Relaxed surfaces of CsInB2N2 (P-6m2)

Miller indices refer to the conventional cell with roughly a = 5.0 Å, c = 25.0 Å. A slab's termination, or an adsorbate's site, needn't be the most stable one. Unless it was free, the lattice is the bulk crystal's, which may come from another functional.

A (0001) slab (16 B, 8 Cs, 8 In and 16 N atoms), relaxed in r2SCAN+rVV10:
48
Lattice="5.0079 0 0 0 8.6739 0 0 0 41.3692" pbc="T T F"
Cs 0 5.392 7.615
B 0 1.45 11.54
N 0 2.896 11.549
B 1.252 3.617 11.547
B 3.756 3.617 11.547
B 2.504 5.789 11.541
B 1.254 7.956 11.547
B 3.754 7.956 11.547
N 1.251 0.727 11.558
N 3.756 0.727 11.558
B 2.504 1.45 11.559
N 2.504 2.896 11.567
N 1.251 5.064 11.565
N 3.756 5.064 11.565
B 0 5.788 11.583
N 0 7.233 11.562
N 2.504 7.233 11.563
Cs 0 0.044 14.994
Cs 2.504 4.384 14.998
In 2.504 1.488 17.64
In 0 2.938 17.645
In 0 5.825 17.642
In 2.504 7.275 17.648
Cs 0 0.044 20.685
Cs 2.504 4.381 20.684
In 2.504 1.488 23.727
In 0 2.938 23.721
In 0 5.824 23.73
In 2.504 7.275 23.724
Cs 0 0.047 26.371
Cs 2.504 4.381 26.376
N 1.252 0.727 29.804
N 3.755 0.727 29.804
B 0 1.452 29.828
B 2.504 1.451 29.787
N 0 2.896 29.806
N 2.504 2.896 29.808
B 1.25 3.619 29.822
B 3.758 3.619 29.822
N 1.253 5.064 29.811
N 3.755 5.064 29.811
B 0 5.787 29.811
B 2.504 5.787 29.829
N 0 7.233 29.802
N 2.504 7.233 29.821
B 1.252 7.954 29.822
B 3.756 7.954 29.822
Cs 2.504 1.055 33.754

A (11-20) slab (40 B, 20 Cs, 20 In and 40 N atoms), relaxed in r2SCAN+rVV10 with the first 32 atoms held:
120
Lattice="8.6739 0 0 0 24.9892 0 0 0 28.9017" pbc="T T F"
N 0.723 3.439 13.198
B 3.614 3.418 13.2
N 5.06 3.439 13.2
B 7.951 3.418 13.198
N 0.723 21.55 13.198
B 3.614 21.572 13.2
N 5.06 21.55 13.2
B 7.951 21.572 13.198
Cs 5.783 0 14.451
B 1.447 3.418 14.451
N 2.891 3.446 14.451
N 7.227 3.439 14.451
B 5.783 3.489 14.451
Cs 0 6.831 14.451
In 2.891 9.47 14.451
In 5.783 9.462 14.451
Cs 0 12.495 14.451
In 2.891 15.519 14.451
In 5.783 15.528 14.451
Cs 0 18.159 14.451
N 2.891 21.543 14.451
B 5.783 21.5 14.451
B 1.447 21.572 14.451
N 7.227 21.55 14.451
N 0.723 3.439 15.703
B 3.614 3.418 15.702
N 5.06 3.439 15.702
B 7.951 3.418 15.704
N 0.723 21.55 15.703
B 3.614 21.572 15.702
N 5.06 21.55 15.702
B 7.951 21.572 15.704
Cs 4.166 1.185 7.694
Cs 8.248 0.882 8.034
N 0.73 22.649 8.257
N 5.091 23.209 8.51
B 8.163 22.511 8.608
B 3.727 23.158 8.578
Cs 0.287 17.649 8.657
Cs 8.574 6.328 8.861
In 2.736 9.33 9.17
In 5.9 15.454 9.16
Cs 0.005 12.402 9.301
N 7.246 3.417 9.444
B 1.558 3.161 9.474
N 2.914 3.191 9.453
B 5.907 3.313 9.517
N 7.192 22.255 9.539
B 1.462 22.353 9.467
B 5.739 22.516 9.534
N 2.898 22.454 9.552
In 5.468 9.553 9.905
In 3.225 15.333 9.971
B 3.609 3.3 10.658
N 0.736 3.364 10.691
N 5.067 3.353 10.702
B 7.964 3.391 10.662
N 0.73 21.938 10.709
B 7.958 21.933 10.747
B 3.608 22.048 10.739
N 5.053 22.038 10.75
Cs 4.256 6.545 11.755
In 1.576 9.396 11.806
In 7.066 15.603 11.8
Cs 4.38 18.427 11.789
B 1.456 3.401 11.934
B 5.797 3.392 11.937
B 1.445 21.717 11.946
B 5.776 21.749 11.949
N 2.902 3.388 11.958
N 7.238 3.403 11.955
In 7.364 9.422 11.986
In 1.294 15.522 12.008
N 2.891 21.696 11.957
N 7.224 21.693 11.962
Cs 4.357 12.455 12.162
Cs 4.357 12.534 16.739
N 2.891 3.293 16.945
N 7.224 3.297 16.94
In 1.294 9.467 16.894
In 7.364 15.568 16.916
N 2.902 21.601 16.943
N 7.238 21.586 16.946
B 5.776 3.24 16.952
B 1.445 3.272 16.956
B 1.456 21.589 16.968
B 5.797 21.597 16.965
Cs 4.38 6.562 17.113
In 7.066 9.386 17.102
In 1.576 15.593 17.096
Cs 4.256 18.444 17.146
B 3.608 2.942 18.163
N 5.053 2.952 18.151
N 0.73 3.051 18.192
B 7.958 3.056 18.155
N 0.736 21.625 18.211
N 5.067 21.636 18.2
B 7.964 21.598 18.24
B 3.609 21.689 18.244
In 3.225 9.656 18.931
In 5.468 15.436 18.997
N 2.898 2.535 19.349
B 5.739 2.473 19.367
B 1.462 2.636 19.434
N 7.192 2.734 19.363
B 5.907 21.676 19.385
B 1.558 21.828 19.427
N 2.914 21.798 19.449
N 7.246 21.573 19.457
Cs 0.005 12.587 19.6
In 5.9 9.535 19.741
In 2.736 15.659 19.731
Cs 8.574 18.661 20.04
Cs 0.287 7.34 20.245
B 3.727 1.831 20.324
B 8.163 2.478 20.294
N 5.091 1.78 20.392
N 0.73 2.34 20.645
Cs 8.248 24.107 20.868
Cs 4.166 23.804 21.207

A (11-20) slab (40 B, 20 Cs, 20 In and 40 N atoms), relaxed in r2SCAN+rVV10 with the first 48 atoms held:
120
Lattice="8.6739 0 0 0 24.9892 0 0 0 27.6487" pbc="T T F"
Cs 1.446 0 11.947
N 2.891 3.439 11.947
B 5.784 3.418 11.947
N 7.228 3.446 11.947
B 1.446 3.489 11.947
Cs 4.337 6.831 11.947
In 1.446 9.462 11.947
In 7.228 9.47 11.947
Cs 4.337 12.495 11.947
In 1.446 15.528 11.947
In 7.228 15.519 11.947
Cs 4.337 18.159 11.947
B 1.446 21.5 11.947
N 7.228 21.543 11.947
N 2.891 21.55 11.947
B 5.784 21.572 11.947
N 0.723 3.439 13.198
B 3.614 3.418 13.2
N 5.06 3.439 13.2
B 7.951 3.418 13.198
N 0.723 21.55 13.198
B 3.614 21.572 13.2
N 5.06 21.55 13.2
B 7.951 21.572 13.198
Cs 5.783 0 14.451
B 1.447 3.418 14.451
N 2.891 3.446 14.451
N 7.227 3.439 14.451
B 5.783 3.489 14.451
Cs 0 6.831 14.451
In 2.891 9.47 14.451
In 5.783 9.462 14.451
Cs 0 12.495 14.451
In 2.891 15.519 14.451
In 5.783 15.528 14.451
Cs 0 18.159 14.451
N 2.891 21.543 14.451
B 5.783 21.5 14.451
B 1.447 21.572 14.451
N 7.227 21.55 14.451
N 0.723 3.439 15.703
B 3.614 3.418 15.702
N 5.06 3.439 15.702
B 7.951 3.418 15.704
N 0.723 21.55 15.703
B 3.614 21.572 15.702
N 5.06 21.55 15.702
B 7.951 21.572 15.704
Cs 6.29 0 6.643
N 0.756 1.857 8.501
N 0.756 23.132 8.501
N 5.112 1.442 8.829
B 8.209 2.184 8.793
B 8.209 22.805 8.793
N 5.112 23.547 8.829
Cs 8.47 7.09 8.896
Cs 8.47 17.899 8.896
B 3.842 0.942 9.187
B 3.842 24.047 9.187
In 2.694 9.509 9.324
Cs 8.606 12.495 9.255
In 2.694 15.48 9.324
N 7.199 2.723 9.55
N 7.199 22.267 9.55
B 1.515 2.316 9.642
B 5.729 2.384 9.626
B 5.729 22.605 9.626
B 1.515 22.673 9.642
In 5.466 9.621 9.745
In 5.466 15.368 9.745
N 2.908 1.985 9.877
N 2.908 23.004 9.877
N 0.756 3.116 10.718
B 7.969 3.146 10.734
B 7.969 21.843 10.734
N 0.756 21.873 10.718
B 3.617 2.84 10.812
N 5.052 3.03 10.772
N 5.052 21.959 10.772
B 3.617 22.149 10.812
Cs 4.461 12.495 16.799
N 2.905 3.317 16.948
N 7.232 3.314 16.937
In 1.302 9.435 16.907
In 1.302 15.554 16.907
N 2.905 21.672 16.948
N 7.232 21.675 16.937
B 1.459 3.34 16.953
B 5.789 3.261 16.961
B 1.459 21.649 16.953
B 5.789 21.728 16.961
Cs 4.314 6.479 17.136
In 7.088 9.322 17.094
In 7.088 15.667 17.094
Cs 4.314 18.51 17.136
B 3.624 2.988 18.215
N 5.072 2.996 18.175
B 7.939 3.143 18.225
N 0.72 3.22 18.186
N 0.72 21.77 18.186
B 7.939 21.847 18.225
B 3.624 22.001 18.215
N 5.072 21.993 18.175
In 3.216 9.542 18.978
In 3.216 15.447 18.978
B 5.927 2.602 19.313
B 1.571 2.853 19.283
B 1.571 22.136 19.283
B 5.927 22.387 19.313
N 2.887 2.696 19.386
N 7.25 2.9 19.418
N 7.25 22.089 19.418
N 2.887 22.293 19.386
Cs 8.648 12.495 19.588
In 5.942 9.249 19.718
In 5.942 15.74 19.718
Cs 8.451 6.059 19.971
Cs 8.451 18.93 19.971
Cs 7.938 0 20.454
Cs 3.568 0 20.706

A (11-22) slab (40 B, 20 Cs, 20 In and 40 N atoms), relaxed in r2SCAN+rVV10 with the first 46 atoms held:
120
Lattice="8.6739 0 0 0 25.486 0 0 0 28.4264" pbc="T T F"
N 0.723 20.884 12.311
B 3.614 20.905 12.313
N 5.06 20.884 12.309
B 7.951 20.905 12.315
B 1.447 2.367 12.43
N 2.891 2.395 12.435
B 5.783 2.437 12.444
N 7.227 2.388 12.434
In 1.446 14.733 12.354
In 7.228 14.725 12.352
Cs 4.337 17.313 12.871
Cs 0 5.713 13.1
B 1.446 20.589 13.528
N 2.891 20.638 13.537
N 7.228 20.631 13.536
B 5.784 20.659 13.542
In 2.891 8.301 13.619
In 5.783 8.293 13.617
N 0.723 2.142 13.662
B 3.614 2.121 13.656
N 5.06 2.142 13.661
B 7.951 2.121 13.658
Cs 0 11.267 14.213
Cs 1.446 24.01 14.213
In 2.891 14.233 14.808
In 5.783 14.241 14.809
N 0.723 20.392 14.764
B 3.614 20.413 14.77
N 5.06 20.392 14.766
B 7.951 20.413 14.768
B 1.446 1.945 14.899
N 2.891 1.896 14.889
B 5.784 1.875 14.885
N 7.228 1.903 14.89
Cs 0 16.821 15.326
Cs 4.337 5.221 15.555
N 2.891 20.139 15.991
B 5.783 20.097 15.983
N 7.227 20.146 15.993
B 1.447 20.167 15.997
B 3.614 1.629 16.113
N 5.06 1.65 16.117
B 7.951 1.629 16.111
N 0.723 1.65 16.116
In 1.446 7.801 16.072
In 7.228 7.809 16.074
Cs 0.461 6.427 7.769
Cs 3.501 25.358 7.968
Cs 7.912 0.006 8.316
In 6.012 9.214 8.424
N 5.06 2.932 8.721
B 3.744 3.068 8.848
N 0.728 3.343 8.805
B 8.056 3.344 8.863
N 7.229 22.554 8.885
Cs 0.002 12.222 9.131
N 2.956 22.806 9.109
In 3.291 9.306 9.239
B 6.005 22.22 9.17
B 1.589 23.072 9.267
In 2.688 15.197 9.791
Cs 8.512 17.8 9.784
B 5.785 2.819 9.926
N 2.885 2.869 9.983
N 7.23 2.904 9.985
B 1.432 2.965 9.958
N 5.035 21.683 9.964
B 3.573 21.949 10.002
B 7.995 22.004 9.999
N 0.75 22.102 10.095
In 5.459 14.958 10.179
Cs 4.582 5.958 10.356
In 7.123 8.813 11.056
B 5.799 21.253 11.13
N 7.249 21.3 11.114
B 1.449 21.414 11.145
N 0.725 2.648 11.219
B 3.62 2.617 11.203
N 5.064 2.648 11.212
B 7.955 2.641 11.201
In 1.343 8.776 11.218
N 2.891 21.337 11.158
Cs 4.327 11.732 11.98
Cs 4.327 10.802 16.446
In 1.343 13.758 17.209
N 0.725 19.886 17.208
B 3.62 19.917 17.224
N 5.064 19.886 17.214
B 7.955 19.893 17.225
B 1.449 1.119 17.282
N 2.891 1.197 17.268
N 7.249 1.234 17.312
B 5.799 1.281 17.296
In 7.123 13.721 17.37
Cs 4.582 16.576 18.071
In 5.459 7.576 18.248
N 0.75 0.432 18.331
B 7.995 0.53 18.427
B 3.573 0.584 18.425
N 7.23 19.63 18.441
N 2.885 19.665 18.443
N 5.035 0.851 18.462
B 1.432 19.569 18.468
B 5.785 19.715 18.5
Cs 8.512 4.734 18.642
In 2.688 7.337 18.635
In 3.291 13.228 19.188
B 1.589 24.948 19.159
B 6.005 0.314 19.257
Cs 0.002 10.312 19.296
N 2.956 25.214 19.317
N 7.229 25.466 19.541
N 0.728 19.19 19.621
B 8.056 19.19 19.564
B 3.744 19.466 19.578
N 5.06 19.602 19.705
In 6.012 13.32 20.002
Cs 7.912 22.527 20.11
Cs 3.501 22.662 20.459
Cs 0.461 16.107 20.658

A (11-23) slab (40 B, 20 Cs, 20 In and 40 N atoms), relaxed in r2SCAN+rVV10 with the first 47 atoms held:
120
Lattice="8.6739 0 0 4.337 26.0938 0 0 0 29.2328" pbc="T T F"
B 5.783 20.59 12.413
N 7.227 20.638 12.427
N 11.565 20.631 12.425
B 10.121 20.658 12.434
Cs 8.674 5.1 12.986
In 7.228 14.141 13.089
In 10.12 14.149 13.092
N 0.723 1.491 13.209
B 3.614 1.471 13.201
N 5.06 1.492 13.208
B 7.951 1.471 13.203
Cs 5.783 23.931 13.417
B 3.614 20.298 13.632
N 5.06 20.278 13.626
B 7.951 20.298 13.634
N 9.397 20.277 13.627
In 2.891 7.627 13.746
In 5.783 7.619 13.743
Cs 4.337 16.669 13.849
N 2.891 1.131 14.407
B 5.784 1.11 14.401
N 7.228 1.138 14.409
B 1.446 1.179 14.422
Cs 8.674 10.524 14.616
B 5.784 19.938 14.832
N 7.228 19.91 14.823
B 10.12 19.869 14.811
N 11.564 19.917 14.825
Cs 4.337 4.379 15.384
In 2.891 13.421 15.487
In 5.783 13.429 15.49
B 3.614 0.75 15.601
N 0.723 0.771 15.606
N 5.06 0.77 15.607
B 7.951 0.75 15.599
Cs 10.12 23.21 15.815
B 3.614 19.577 16.031
N 5.06 19.556 16.025
B 7.951 19.577 16.03
N 9.397 19.557 16.024
In 1.446 6.899 16.141
In 7.228 6.907 16.144
Cs 8.674 15.948 16.247
B 1.447 0.39 16.799
N 2.891 0.417 16.807
N 7.227 0.41 16.805
B 5.783 0.458 16.82
Cs 3.811 22.669 7.719
Cs 8.875 6.591 7.77
N 5.077 2.885 8.347
B 3.831 2.799 8.689
N 0.747 3.578 8.673
B 8.052 3.567 8.753
In 2.821 9.362 8.794
Cs 8.132 24.536 9.446
B 5.811 2.59 9.55
In 5.544 9.228 9.532
N 2.859 2.561 9.63
B 1.4 2.838 9.653
N 7.236 2.756 9.67
Cs 8.619 12.055 9.652
N 11.566 21.431 10.053
B 10.238 21.545 10.193
Cs 4.514 5.717 10.268
N 7.235 22.016 10.346
B 5.859 22.045 10.387
In 2.645 14.939 10.583
N 5.068 2.149 10.781
B 3.62 2.155 10.816
N 0.72 2.303 10.849
B 7.949 2.272 10.823
Cs 8.436 17.611 10.752
In 5.414 14.543 10.962
In 1.637 8.379 11.238
B 3.624 21.079 11.207
N 9.385 21.095 11.271
N 5.073 21.157 11.294
B 7.936 21.262 11.286
In 7.425 8.378 11.447
N 2.889 1.817 12.008
B 5.787 1.825 11.994
N 7.228 1.835 12.011
B 1.437 1.855 11.999
Cs 4.204 11.219 12.479
Cs 4.502 9.841 16.757
B 5.783 19.24 17.242
N 7.228 19.239 17.231
B 10.114 19.193 17.233
N 11.563 19.227 17.224
In 10.018 12.672 17.79
N 5.075 25.925 17.919
N 5.028 0.002 17.979
In 7.135 12.63 17.974
B 7.898 25.863 17.956
B 12.315 25.993 18.018
In 3.296 6.529 18.247
B 7.95 18.8 18.419
N 9.395 18.764 18.39
B 3.618 18.919 18.425
N 5.068 18.927 18.46
Cs 9.03 3.615 18.641
In 6.05 6.099 18.66
B 5.872 24.963 18.709
N 7.252 25.015 18.849
B 10.35 25.759 18.875
Cs 4.668 15.401 19.027
N 11.593 25.627 19.207
Cs 8.789 9.043 19.577
B 10.075 18.23 19.59
N 7.237 18.337 19.581
N 11.533 18.512 19.613
In 3.308 11.933 19.669
B 5.809 18.508 19.697
Cs 6.928 22.307 20.09
In 6.009 11.836 20.521
B 8.044 17.473 20.472
N 9.415 17.487 20.56
B 3.835 18.319 20.557
N 5.08 18.247 20.909
Cs 9.077 14.484 21.468

A (11-23) slab (40 B, 20 Cs, 20 In and 40 N atoms), relaxed in r2SCAN+rVV10 with the first 45 atoms held:
120
Lattice="8.6739 0 0 4.337 26.0938 0 0 0 27.8174" pbc="T T F"
N 0.723 2.212 11.792
B 3.614 2.191 11.788
N 5.06 2.212 11.794
B 7.951 2.192 11.786
Cs 10.12 24.652 12.002
B 3.614 21.019 12.218
N 5.06 20.998 12.212
B 7.951 21.019 12.216
N 9.397 20.998 12.21
In 1.446 8.34 12.328
In 7.228 8.348 12.33
Cs 8.674 17.39 12.434
B 1.447 1.831 12.986
N 2.891 1.858 12.994
B 5.783 1.899 13.006
N 7.227 1.852 12.992
Cs 4.337 11.245 13.201
B 5.783 20.59 13.396
N 7.227 20.638 13.41
N 11.565 20.631 13.408
B 10.121 20.658 13.416
Cs 8.674 5.1 13.968
In 7.228 14.141 14.072
In 10.12 14.149 14.074
N 0.723 1.491 14.192
B 3.614 1.471 14.184
N 5.06 1.492 14.19
B 7.951 1.471 14.186
Cs 5.783 23.931 14.4
B 3.614 20.298 14.614
N 5.06 20.278 14.608
B 7.951 20.298 14.616
N 9.397 20.277 14.61
In 2.891 7.627 14.728
In 5.783 7.619 14.726
Cs 4.337 16.669 14.832
N 2.891 1.131 15.39
B 5.784 1.11 15.384
N 7.228 1.138 15.392
B 1.446 1.179 15.404
Cs 8.674 10.524 15.599
B 5.784 19.938 15.814
N 7.228 19.91 15.806
B 10.12 19.869 15.794
N 11.564 19.917 15.808
Cs 6.826 26 7.835
N 2.92 3.294 8.173
B 1.598 3.564 8.337
N 7.243 3.685 8.296
Cs 8.702 6.647 8.392
Cs 4.483 12.681 8.374
B 6.003 3.389 8.537
N 11.586 22.829 8.873
In 10.253 15.493 9.09
B 10.347 22.573 9.143
B 3.582 2.919 9.334
Cs 4.536 18.042 9.288
N 7.28 23.318 9.292
N 5.053 2.9 9.409
N 0.741 3.078 9.432
B 7.974 3.127 9.405
In 7.497 15.279 9.512
B 5.901 23.417 9.458
In 5.995 9.133 9.83
N 9.369 22.056 9.96
B 7.909 22.329 10.039
B 12.328 22.252 9.964
N 5.082 22.356 10.101
In 3.216 9.065 10.246
B 5.803 2.548 10.605
B 1.449 2.6 10.595
N 2.898 2.554 10.595
N 7.242 2.601 10.6
Cs 8.795 11.821 10.818
B 10.131 21.452 11.054
N 11.579 21.508 11.052
B 5.787 21.609 11.1
N 7.231 21.561 11.105
Cs 4.367 5.694 11.366
In 2.822 14.863 11.591
In 5.708 14.857 11.666
Cs 4.34 4.206 16.201
In 5.686 13.422 16.435
In 2.81 13.4 16.54
N 0.726 0.745 16.566
N 5.077 0.735 16.581
B 7.95 0.671 16.579
B 3.632 0.779 16.575
B 3.619 19.524 17.007
N 5.063 19.519 16.982
B 7.96 19.604 17.001
N 9.408 19.562 17.017
In 7.392 6.896 17.07
In 1.586 6.696 17.226
Cs 8.862 16.141 17.491
N 7.258 0.127 17.713
B 5.822 0.191 17.771
B 1.402 0.356 17.823
N 2.874 0.479 17.774
Cs 4.243 9.874 18.221
B 5.74 19.019 18.197
N 11.581 19.076 18.175
N 7.203 19.26 18.204
B 10.151 19.2 18.272
Cs 10.331 22.892 18.296
In 7.514 12.73 18.46
B 3.826 0.013 18.648
B 12.437 25.486 18.768
N 9.398 25.807 18.909
N 5.095 25.933 18.934
In 5.479 6.273 19.028
In 10.27 12.823 19.089
B 3.722 18.306 19.137
N 5.091 18.332 19.215
B 8.173 19.056 19.152
Cs 8.338 3.169 19.354
N 9.421 18.986 19.493
In 2.781 5.547 19.595
Cs 4.7 15.296 20.117
Cs 5.455 23.919 20.895

A (11-21) slab (40 B, 20 Cs, 20 In and 40 N atoms), relaxed in r2SCAN+rVV10 with the first 47 atoms held:
120
Lattice="8.6739 0 0 4.337 25.1143 0 0 0 28.5358" pbc="T T F"
B 1.447 2.901 12.268
N 2.891 2.93 12.271
N 7.227 2.923 12.27
B 5.783 2.972 12.275
Cs 8.674 6.297 12.608
N 5.06 21.068 12.831
B 7.951 21.09 12.831
N 9.397 21.068 12.829
B 12.287 21.09 12.833
In 2.891 8.924 12.871
In 5.783 8.915 12.871
Cs 8.674 11.933 13.173
N 0.723 2.798 13.516
B 3.614 2.777 13.513
N 5.06 2.798 13.515
B 7.951 2.776 13.515
In 2.891 14.943 13.474
In 5.783 14.951 13.475
Cs 8.674 17.569 13.738
B 5.783 20.894 14.071
N 7.227 20.943 14.076
N 11.565 20.937 14.075
B 10.121 20.965 14.078
Cs 5.783 24.365 14.419
B 1.446 2.722 14.767
N 2.891 2.673 14.762
B 5.784 2.652 14.759
N 7.228 2.68 14.762
Cs 4.337 6.048 15.1
B 3.614 20.84 15.323
N 5.06 20.819 15.321
B 7.951 20.84 15.325
N 9.397 20.819 15.322
In 7.228 8.674 15.363
In 10.12 8.665 15.362
Cs 4.337 11.683 15.664
N 0.723 2.548 16.007
B 3.614 2.527 16.006
N 5.06 2.548 16.008
B 7.951 2.527 16.004
In 7.228 14.693 15.966
In 10.12 14.701 15.967
Cs 4.337 17.319 16.229
B 10.12 20.644 16.562
B 5.784 20.715 16.569
N 7.228 20.687 16.567
N 11.564 20.694 16.567
Cs 3.588 19.232 6.815
Cs 8.702 23.256 7.788
Cs 8.463 12.555 8.18
In 11.28 15.533 8.215
Cs 8.17 18.122 8.312
N 0.759 3.454 8.488
N 5.087 3.625 8.537
B 3.783 3.466 8.708
B 8.19 3.444 8.852
In 5.31 15.321 8.944
B 10.233 20.785 9.069
N 11.598 20.913 9.1
N 7.231 21.079 9.082
B 5.89 21.046 9.163
Cs 4.191 6.977 9.273
B 1.448 3.26 9.727
N 2.895 3.274 9.794
N 7.219 3.313 9.815
B 5.761 3.374 9.752
In 7.043 9.327 10.279
N 9.412 21.037 10.312
B 7.966 21.093 10.295
B 12.28 21.134 10.295
N 5.061 21.189 10.341
In 9.807 9.267 10.674
Cs 4.19 12.076 10.72
In 10.201 15.208 10.876
N 0.732 3.061 11.022
B 3.624 3.117 11.04
B 7.962 3.076 11.049
N 5.066 3.161 11.036
In 7.274 15.178 11.028
Cs 4.158 18.043 11.272
B 10.125 21.11 11.558
B 5.797 21.173 11.571
N 7.239 21.153 11.589
N 11.572 21.158 11.595
B 1.454 2.345 17.249
N 7.234 2.304 17.225
N 2.896 2.38 17.245
B 5.788 2.329 17.254
Cs 8.649 5.46 17.642
In 5.618 8.408 17.786
N 9.401 20.605 17.809
B 3.635 20.661 17.797
N 5.08 20.716 17.825
B 7.958 20.734 17.832
In 2.748 8.256 17.971
In 3.219 14.413 18.152
Cs 8.8 11.566 18.379
B 7.92 1.882 18.474
N 0.704 2.101 18.461
N 5.071 2.102 18.477
B 3.629 2.199 18.531
In 6.01 14.609 18.578
N 11.563 20.62 19.046
B 10.091 20.749 19.109
B 5.821 20.965 19.111
N 7.26 20.989 19.07
Cs 8.855 17.27 19.336
B 5.859 1.451 19.547
N 7.224 1.326 19.551
B 1.593 1.989 19.561
N 2.894 2.16 19.747
In 7.515 8.188 19.847
B 3.845 20.911 19.991
B 8.136 21.456 20.199
N 9.463 21.093 20.296
N 5.064 21.215 20.323
In 1.568 7.599 20.514
Cs 4.498 4.81 20.643
Cs 6.476 24.212 20.718
Cs 10.807 23.783 21.108
